Relaxed structures: Fd-3m ZrW2(111) on Fm-3m Cu(111)

3 cells of ZrW2(111) on 13 of Cu(111), with [1-21] along [3-41]; the film is strained by −2.3% and −2.3% in the plane and +1.7% along its normal. The learned potential PET-MAD placed the film on the substrate, for up to three pairs of terminations. DFT then relaxed up to 6 Å on each side of the interface, with the rest of the substrate held and the rest of the film rigid, and the same atoms of each slab alone.

The interface (78 Cu, 36 W and 18 Zr atoms), relaxed in r2SCAN+rVV10:
132
Lattice="-2.5239 8.7432 0 -6.3098 -6.5574 0 0 0 38.4" pbc="T T F"
Cu -6.309 -3.648 7.21
Cu -3.785 -3.648 7.21
Cu -7.571 -1.462 7.21
Cu -5.047 -1.462 7.21
Cu -2.523 -1.462 7.21
Cu -6.309 0.724 7.21
Cu -3.785 0.724 7.21
Cu -1.261 0.724 7.21
Cu -7.571 2.909 7.21
Cu -5.047 2.909 7.21
Cu -2.523 2.909 7.21
Cu -3.785 5.095 7.21
Cu -2.523 7.281 7.21
Cu -6.31 -5.106 9.237
Cu -5.048 -2.92 9.237
Cu -6.31 -0.734 9.237
Cu -3.786 -0.734 9.237
Cu -1.262 -0.734 9.237
Cu -7.572 1.452 9.237
Cu -5.048 1.452 9.237
Cu -2.524 1.452 9.237
Cu -6.31 3.638 9.237
Cu -3.786 3.638 9.237
Cu -1.262 3.638 9.237
Cu -5.048 5.823 9.237
Cu -2.524 5.823 9.237
Cu -5.043 -4.369 11.27
Cu -6.305 -2.184 11.27
Cu -3.781 -2.184 11.27
Cu -7.567 0.002 11.27
Cu -5.043 0.002 11.27
Cu -2.519 0.002 11.27
Cu -8.829 2.188 11.27
Cu -6.305 2.188 11.27
Cu -3.781 2.188 11.27
Cu -1.257 2.188 11.27
Cu -5.043 4.374 11.27
Cu -2.519 4.374 11.27
Cu -3.781 6.559 11.27
Cu -6.319 -3.628 13.32
Cu -3.786 -3.63 13.329
Cu -5.056 -1.454 13.319
Cu -2.523 -1.456 13.307
Cu -7.571 -1.448 13.32
Cu -6.324 0.742 13.328
Cu -3.801 0.73 13.322
Cu -1.281 0.738 13.307
Cu -7.579 2.937 13.319
Cu -5.051 2.923 13.339
Cu -2.532 2.917 13.33
Cu -3.783 5.108 13.322
Cu -2.526 7.311 13.306
Cu -1.272 -0.701 15.349
Cu -2.495 5.908 15.345
Cu -6.378 -5.067 15.351
Cu -5.083 -2.902 15.386
Cu -3.769 -0.764 15.352
Cu -6.291 -0.72 15.383
Cu -7.582 1.528 15.37
Cu -5.061 1.467 15.394
Cu -2.567 1.458 15.373
Cu -6.327 3.683 15.392
Cu -3.778 3.671 15.396
Cu -1.272 3.7 15.377
Cu -5.018 5.836 15.374
Cu -5.228 -4.41 17.394
Cu -3.799 -2.348 17.41
Cu -4.921 -0.087 17.392
Cu -0.091 0.047 17.45
Cu -7.42 0.13 17.4
Cu -1.436 2.317 17.395
Cu -2.504 4.583 17.392
Cu -3.744 6.643 17.446
Cu -2.517 -0.046 17.454
Cu -6.251 2.224 17.462
Cu -3.834 2.266 17.465
Cu -5.084 4.339 17.466
Cu -6.327 -2.154 18.534
W -4.393 -3.921 19.711
W -3.837 -1.347 19.724
W -5.759 0.421 19.704
W -3.18 1.107 19.685
W -0.574 1.822 19.708
W -7.592 2.239 19.673
W -2.52 3.615 19.711
W -4.416 5.498 19.672
W -1.97 6.161 19.712
Zr -1.278 -0.701 21.286
Zr -5.064 2.948 21.29
Zr -6.33 -2.153 21.371
W -3.384 -2.87 21.954
W -7.186 0.76 21.955
W -2.118 2.209 21.956
Zr -5.482 -5.068 22.471
Zr -4.232 0.037 22.473
Zr -2.97 5.128 22.47
W -4.86 -2.516 24.176
W -2.334 -1.787 24.163
W -6.755 -0.698 24.169
W -1.704 0.757 24.161
W -6.121 1.856 24.161
W -3.603 2.581 24.167
W -1.073 3.31 24.169
W -5.489 4.401 24.16
W -2.341 7.683 24.168
Zr -5.498 -5.067 25.849
Zr -4.236 0.034 25.849
Zr -2.974 5.134 25.849
W -6.338 -2.153 26.413
W -1.29 -0.696 26.413
W -5.076 2.947 26.413
Zr -3.394 -2.882 26.96
Zr -7.18 0.761 26.96
Zr -2.132 2.218 26.96
W -5.919 -3.609 28.645
W -5.288 -1.065 28.647
W -2.758 -0.336 28.646
W -0.241 0.392 28.647
W -4.657 1.491 28.645
W -6.544 3.307 28.646
W -4.026 4.035 28.647
W -1.496 4.764 28.646
W -3.396 6.591 28.645
Zr -3.393 -2.891 30.278
Zr -7.179 0.752 30.278
Zr -2.131 2.209 30.278
W -5.494 -5.07 30.796
W -4.232 0.03 30.796
W -2.97 5.13 30.796
Zr -6.341 -2.158 31.284
Zr -1.293 -0.701 31.284
Zr -5.079 2.942 31.284

The strained slab of Fd-3m ZrW2(111) alone (36 W and 18 Zr atoms), relaxed in r2SCAN+rVV10:
54
Lattice="-2.5239 8.7432 0 -6.3098 -6.5574 0 0 0 25.6" pbc="T T F"
W -4.402 -4.042 7.001
W -3.893 -1.435 7.001
W -5.654 0.451 7.031
W -3.139 1.056 7
W -0.608 1.909 7.031
W -7.679 2.208 7.004
W -2.629 3.666 7.003
W -4.392 5.552 7.033
W -1.877 6.158 6.998
Zr -6.331 -2.163 8.542
Zr -1.284 -0.706 8.543
Zr -5.069 2.937 8.543
W -3.389 -2.891 9.197
W -7.175 0.752 9.196
W -2.126 2.209 9.196
Zr -5.489 -5.079 9.713
Zr -4.226 0.02 9.713
Zr -2.964 5.121 9.713
W -4.865 -2.529 11.412
W -2.334 -1.8 11.417
W -6.753 -0.709 11.416
W -1.705 0.748 11.416
W -6.119 1.843 11.417
W -3.603 2.571 11.412
W -1.071 3.301 11.417
W -5.49 4.39 11.416
W -2.342 7.671 11.412
Zr -5.497 -5.079 13.102
Zr -4.235 0.021 13.102
Zr -2.973 5.121 13.102
W -6.337 -2.166 13.666
W -1.29 -0.709 13.666
W -5.075 2.934 13.666
Zr -3.393 -2.895 14.213
Zr -7.179 0.748 14.213
Zr -2.131 2.205 14.213
W -5.918 -3.622 15.898
W -5.287 -1.078 15.9
W -2.757 -0.349 15.899
W -0.239 0.379 15.9
W -4.656 1.478 15.898
W -6.543 3.294 15.899
W -4.025 4.022 15.9
W -1.495 4.751 15.899
W -3.394 6.578 15.898
Zr -3.392 -2.904 17.531
Zr -7.178 0.739 17.531
Zr -2.13 2.196 17.531
W -5.493 -5.083 18.049
W -4.231 0.017 18.049
W -2.969 5.117 18.049
Zr -6.34 -2.171 18.537
Zr -1.292 -0.713 18.537
Zr -5.078 2.93 18.537

The interface (78 Cu, 36 W and 18 Zr atoms), relaxed in r2SCAN+rVV10:
132
Lattice="-2.5239 8.7432 0 -6.3098 -6.5574 0 0 0 38.4" pbc="T T F"
Cu -6.309 -3.648 7.369
Cu -3.785 -3.648 7.369
Cu -7.571 -1.462 7.369
Cu -5.047 -1.462 7.369
Cu -2.523 -1.462 7.369
Cu -6.309 0.724 7.369
Cu -3.785 0.724 7.369
Cu -1.261 0.724 7.369
Cu -7.571 2.909 7.369
Cu -5.047 2.909 7.369
Cu -2.523 2.909 7.369
Cu -3.785 5.095 7.369
Cu -2.523 7.281 7.369
Cu -6.31 -5.106 9.397
Cu -5.048 -2.92 9.397
Cu -6.31 -0.734 9.397
Cu -3.786 -0.734 9.397
Cu -1.262 -0.734 9.397
Cu -7.572 1.452 9.397
Cu -5.048 1.452 9.397
Cu -2.524 1.452 9.397
Cu -6.31 3.638 9.397
Cu -3.786 3.638 9.397
Cu -1.262 3.638 9.397
Cu -5.048 5.823 9.397
Cu -2.524 5.823 9.397
Cu -5.043 -4.369 11.43
Cu -6.305 -2.184 11.43
Cu -3.781 -2.184 11.43
Cu -7.567 0.002 11.43
Cu -5.043 0.002 11.43
Cu -2.519 0.002 11.43
Cu -8.829 2.188 11.43
Cu -6.305 2.188 11.43
Cu -3.781 2.188 11.43
Cu -1.257 2.188 11.43
Cu -5.043 4.374 11.43
Cu -2.519 4.374 11.43
Cu -3.781 6.559 11.43
Cu -6.306 -3.645 13.462
Cu -3.758 -3.65 13.457
Cu -7.583 -1.448 13.461
Cu -5.046 -1.439 13.454
Cu -2.529 -1.438 13.495
Cu -3.792 0.731 13.508
Cu -1.252 0.738 13.494
Cu -6.308 0.768 13.453
Cu -7.577 2.931 13.51
Cu -5.047 2.925 13.488
Cu -2.551 2.913 13.457
Cu -3.776 5.112 13.511
Cu -2.528 7.284 13.498
Cu -4.976 -2.91 15.416
Cu -6.336 -0.638 15.418
Cu -1.314 3.606 15.43
Cu -7.581 1.46 15.538
Cu -2.514 1.479 15.524
Cu -5.059 5.873 15.537
Cu -6.302 -5.047 15.597
Cu -3.828 -0.714 15.584
Cu -1.261 -0.708 15.55
Cu -5.05 1.494 15.56
Cu -6.302 3.656 15.567
Cu -3.798 3.659 15.57
Cu -2.506 5.82 15.595
Cu -6.302 -2.162 17.165
Cu -2.555 0.081 17.548
Cu -4.908 -4.168 17.634
Cu -5.254 0.057 17.617
Cu -3.747 2.125 17.619
Cu -8.752 2.216 17.562
Cu -6.389 2.216 17.634
Cu -2.448 4.19 17.648
Cu -5.004 4.482 17.608
Cu -3.804 6.524 17.579
Cu -3.807 -1.987 17.889
Cu -7.689 -0.084 17.888
Cu -1.099 2.151 17.894
Zr -6.308 -2.129 19.631
Zr -1.262 -0.658 19.701
Zr -5.03 2.977 19.734
W -5.492 -5.096 19.901
W -4.152 0.054 19.896
W -2.951 5.218 19.902
Zr -3.36 -2.869 20.594
Zr -7.144 0.797 20.59
Zr -2.114 2.247 20.597
W -5.891 -3.588 22.22
W -5.254 -1.035 22.219
W -2.739 -0.306 22.233
W -0.207 0.431 22.238
W -4.627 1.507 22.243
W -6.525 3.34 22.242
W -3.991 4.072 22.248
W -1.473 4.795 22.216
W -3.362 6.61 22.236
Zr -3.364 -2.855 23.898
Zr -7.149 0.784 23.895
Zr -2.099 2.246 23.899
W -6.31 -2.127 24.472
W -1.263 -0.671 24.479
W -5.049 2.972 24.485
Zr -5.464 -5.043 25.037
Zr -4.202 0.058 25.037
Zr -2.94 5.158 25.037
W -4.831 -2.493 26.713
W -2.307 -1.765 26.715
W -6.722 -0.674 26.714
W -1.675 0.783 26.714
W -6.093 1.878 26.715
W -3.569 2.608 26.713
W -1.045 3.335 26.715
W -5.46 4.426 26.714
W -2.307 7.708 26.713
Zr -5.462 -5.045 28.39
Zr -4.2 0.055 28.39
Zr -2.938 5.155 28.39
W -3.356 -2.859 28.928
W -7.142 0.784 28.928
W -2.094 2.241 28.928
Zr -6.301 -2.132 29.546
Zr -1.254 -0.675 29.546
Zr -5.04 2.968 29.546
W -4.415 -3.972 31.077
W -3.785 -1.389 31.076
W -5.65 0.418 31.078
W -3.153 1.128 31.077
W -0.602 1.875 31.078
W -7.571 2.254 31.076
W -2.523 3.712 31.076
W -4.388 5.518 31.078
W -1.891 6.229 31.077

The strained slab of Fd-3m ZrW2(111) alone (36 W and 18 Zr atoms), relaxed in r2SCAN+rVV10:
54
Lattice="-2.5239 8.7432 0 -6.3098 -6.5574 0 0 0 25.6" pbc="T T F"
Zr -6.33 -2.123 7.017
Zr -1.282 -0.666 7.017
Zr -5.068 2.977 7.017
W -5.487 -5.038 7.499
W -4.225 0.062 7.499
W -2.963 5.162 7.499
Zr -3.381 -2.853 8.085
Zr -7.167 0.79 8.085
Zr -2.119 2.247 8.085
W -5.905 -3.582 9.704
W -5.274 -1.032 9.704
W -2.741 -0.305 9.697
W -0.226 0.425 9.704
W -4.643 1.518 9.704
W -6.527 3.338 9.697
W -4.012 4.068 9.704
W -1.479 4.795 9.697
W -3.381 6.618 9.704
Zr -3.37 -2.856 11.367
Zr -7.156 0.787 11.367
Zr -2.108 2.244 11.367
W -6.317 -2.127 11.931
W -1.269 -0.67 11.931
W -5.055 2.973 11.931
Zr -5.469 -5.043 12.497
Zr -4.207 0.058 12.497
Zr -2.945 5.158 12.497
W -4.837 -2.492 14.173
W -2.313 -1.765 14.175
W -6.728 -0.674 14.174
W -1.68 0.783 14.174
W -6.098 1.878 14.175
W -3.575 2.608 14.173
W -1.051 3.335 14.175
W -5.466 4.426 14.174
W -2.313 7.708 14.173
Zr -5.467 -5.045 15.85
Zr -4.205 0.055 15.85
Zr -2.943 5.155 15.85
W -3.362 -2.859 16.388
W -7.148 0.784 16.388
W -2.1 2.241 16.388
Zr -6.307 -2.132 17.006
Zr -1.259 -0.675 17.006
Zr -5.045 2.968 17.006
W -4.42 -3.972 18.537
W -3.791 -1.389 18.536
W -5.655 0.418 18.538
W -3.158 1.128 18.537
W -0.608 1.875 18.538
W -7.577 2.254 18.536
W -2.529 3.712 18.536
W -4.393 5.518 18.538
W -1.896 6.229 18.537

The interface (78 Cu, 36 W and 18 Zr atoms), relaxed in r2SCAN+rVV10:
132
Lattice="-2.5239 8.7432 0 -6.3098 -6.5574 0 0 0 38.4" pbc="T T F"
Cu -6.309 -3.648 7.039
Cu -3.785 -3.648 7.039
Cu -7.571 -1.462 7.039
Cu -5.047 -1.462 7.039
Cu -2.523 -1.462 7.039
Cu -6.309 0.724 7.039
Cu -3.785 0.724 7.039
Cu -1.261 0.724 7.039
Cu -7.571 2.909 7.039
Cu -5.047 2.909 7.039
Cu -2.523 2.909 7.039
Cu -3.785 5.095 7.039
Cu -2.523 7.281 7.039
Cu -6.31 -5.106 9.067
Cu -5.048 -2.92 9.067
Cu -6.31 -0.734 9.067
Cu -3.786 -0.734 9.067
Cu -1.262 -0.734 9.067
Cu -7.572 1.452 9.067
Cu -5.048 1.452 9.067
Cu -2.524 1.452 9.067
Cu -6.31 3.638 9.067
Cu -3.786 3.638 9.067
Cu -1.262 3.638 9.067
Cu -5.048 5.823 9.067
Cu -2.524 5.823 9.067
Cu -5.043 -4.369 11.099
Cu -6.305 -2.184 11.099
Cu -3.781 -2.184 11.099
Cu -7.567 0.002 11.099
Cu -5.043 0.002 11.099
Cu -2.519 0.002 11.099
Cu -8.829 2.188 11.099
Cu -6.305 2.188 11.099
Cu -3.781 2.188 11.099
Cu -1.257 2.188 11.099
Cu -5.043 4.374 11.099
Cu -2.519 4.374 11.099
Cu -3.781 6.559 11.099
Cu -6.293 -3.6 13.129
Cu -3.78 -3.604 13.145
Cu -6.289 0.72 13.138
Cu -3.768 0.718 13.118
Cu -1.234 0.729 13.106
Cu -5.066 2.929 13.142
Cu -7.556 2.954 13.111
Cu -2.522 2.953 13.106
Cu -2.502 7.278 13.141
Cu -7.558 -1.41 13.197
Cu -5.045 -1.396 13.239
Cu -2.542 -1.434 13.18
Cu -3.786 5.143 13.153
Cu -6.274 -5.092 15.129
Cu -1.147 -0.772 15.121
Cu -4.941 1.383 15.116
Cu -2.505 1.473 15.053
Cu -7.46 1.551 15.082
Cu -3.81 3.638 15.111
Cu -1.229 3.693 15.142
Cu -5.018 -2.816 15.182
Cu -6.318 3.768 15.238
Cu -5.035 5.853 15.211
Cu -2.54 5.764 15.343
Cu -6.281 -0.674 15.521
Cu -3.637 -0.707 15.575
Cu -6.255 -3.65 17.043
Cu -1.459 0.63 16.966
Cu -6.004 2.233 17.007
Cu -2.566 2.944 17.009
Cu -7.91 0.534 17.108
Cu -3.879 -2.667 17.342
Cu -4.658 4.433 17.256
Cu -4.104 6.811 17.272
Cu -5.702 -1.968 18.595
Cu -6.142 0.567 18.641
Cu -4.246 2.593 18.641
Cu -2.882 8.217 18.702
Cu -1.276 2.096 18.779
Zr -3.34 -0.088 19.015
Zr -7.181 3.67 19.033
Zr -2.167 5.042 18.988
W -4.005 -2.566 20.674
W -4.655 4.335 20.677
W -4.004 6.885 20.704
W -6.518 -3.267 20.787
W -5.898 -0.771 20.806
W -7.803 1.058 20.777
W -5.269 1.796 20.798
W -2.779 2.531 20.815
W -0.84 0.685 20.855
Zr -3.372 -0.04 22.406
Zr -7.153 3.638 22.396
Zr -2.139 5.08 22.395
W -6.323 0.706 23.031
W -1.27 2.171 23.03
W -5.055 5.802 22.986
Zr -5.47 -2.21 23.544
Zr -4.222 2.9 23.544
Zr -2.961 7.984 23.551
W -6.113 -4.754 25.234
W -2.958 -1.479 25.233
W -7.376 -0.387 25.237
W -4.851 0.346 25.234
W -2.328 1.07 25.237
W -6.744 2.164 25.233
W -1.696 3.621 25.233
W -6.114 4.713 25.237
W -3.589 5.446 25.234
Zr -5.48 -2.209 26.913
Zr -4.218 2.892 26.913
Zr -2.956 7.992 26.913
W -3.377 -0.021 27.464
W -7.163 3.622 27.464
W -2.116 5.079 27.464
Zr -6.322 0.706 28.022
Zr -1.274 2.163 28.022
Zr -5.06 5.806 28.022
W -5.054 -3.676 29.704
W -6.959 -1.841 29.703
W -4.421 -1.111 29.709
W -1.911 -0.384 29.703
W -3.792 1.424 29.704
W -8.207 2.532 29.709
W -5.697 3.259 29.703
W -3.159 3.989 29.709
W -2.53 6.525 29.704
Zr -6.318 0.707 31.264
Zr -1.27 2.164 31.264
Zr -5.056 5.807 31.264
W -5.483 -2.203 31.737
W -4.221 2.897 31.737
W -2.959 7.998 31.737

The strained slab of Fd-3m ZrW2(111) alone (36 W and 18 Zr atoms), relaxed in r2SCAN+rVV10:
54
Lattice="-2.5239 8.7432 0 -6.3098 -6.5574 0 0 0 25.6" pbc="T T F"
Zr -3.344 0.006 6.562
Zr -7.13 3.649 6.562
Zr -2.082 5.106 6.562
W -6.489 -3.259 8.014
W -3.992 -2.54 8.033
W -5.865 -0.739 8.014
W -0.818 0.718 8.014
W -7.778 1.103 8.033
W -5.227 1.841 8.014
W -2.73 2.56 8.033
W -4.603 4.361 8.014
W -3.965 6.942 8.014
Zr -3.348 0.007 9.693
Zr -7.134 3.65 9.693
Zr -2.086 5.107 9.693
W -6.287 0.733 10.267
W -1.239 2.191 10.267
W -5.025 5.834 10.267
Zr -5.446 -2.18 10.801
Zr -4.184 2.92 10.801
Zr -2.922 8.021 10.801
W -6.082 -4.726 12.494
W -2.927 -1.451 12.493
W -7.345 -0.359 12.496
W -4.82 0.374 12.494
W -2.297 1.098 12.496
W -6.713 2.192 12.493
W -1.665 3.649 12.493
W -6.083 4.741 12.496
W -3.558 5.474 12.494
Zr -5.449 -2.181 14.173
Zr -4.187 2.92 14.173
Zr -2.925 8.02 14.173
W -3.346 0.007 14.724
W -7.132 3.65 14.724
W -2.084 5.107 14.724
Zr -6.291 0.734 15.281
Zr -1.243 2.191 15.281
Zr -5.029 5.834 15.281
W -5.023 -3.648 16.964
W -6.928 -1.813 16.962
W -4.39 -1.083 16.968
W -1.88 -0.356 16.962
W -3.761 1.452 16.964
W -8.175 2.56 16.968
W -5.666 3.287 16.962
W -3.128 4.017 16.968
W -2.499 6.553 16.964
Zr -6.287 0.735 18.524
Zr -1.239 2.192 18.524
Zr -5.025 5.835 18.524
W -5.452 -2.175 18.996
W -4.19 2.925 18.996
W -2.928 8.026 18.996
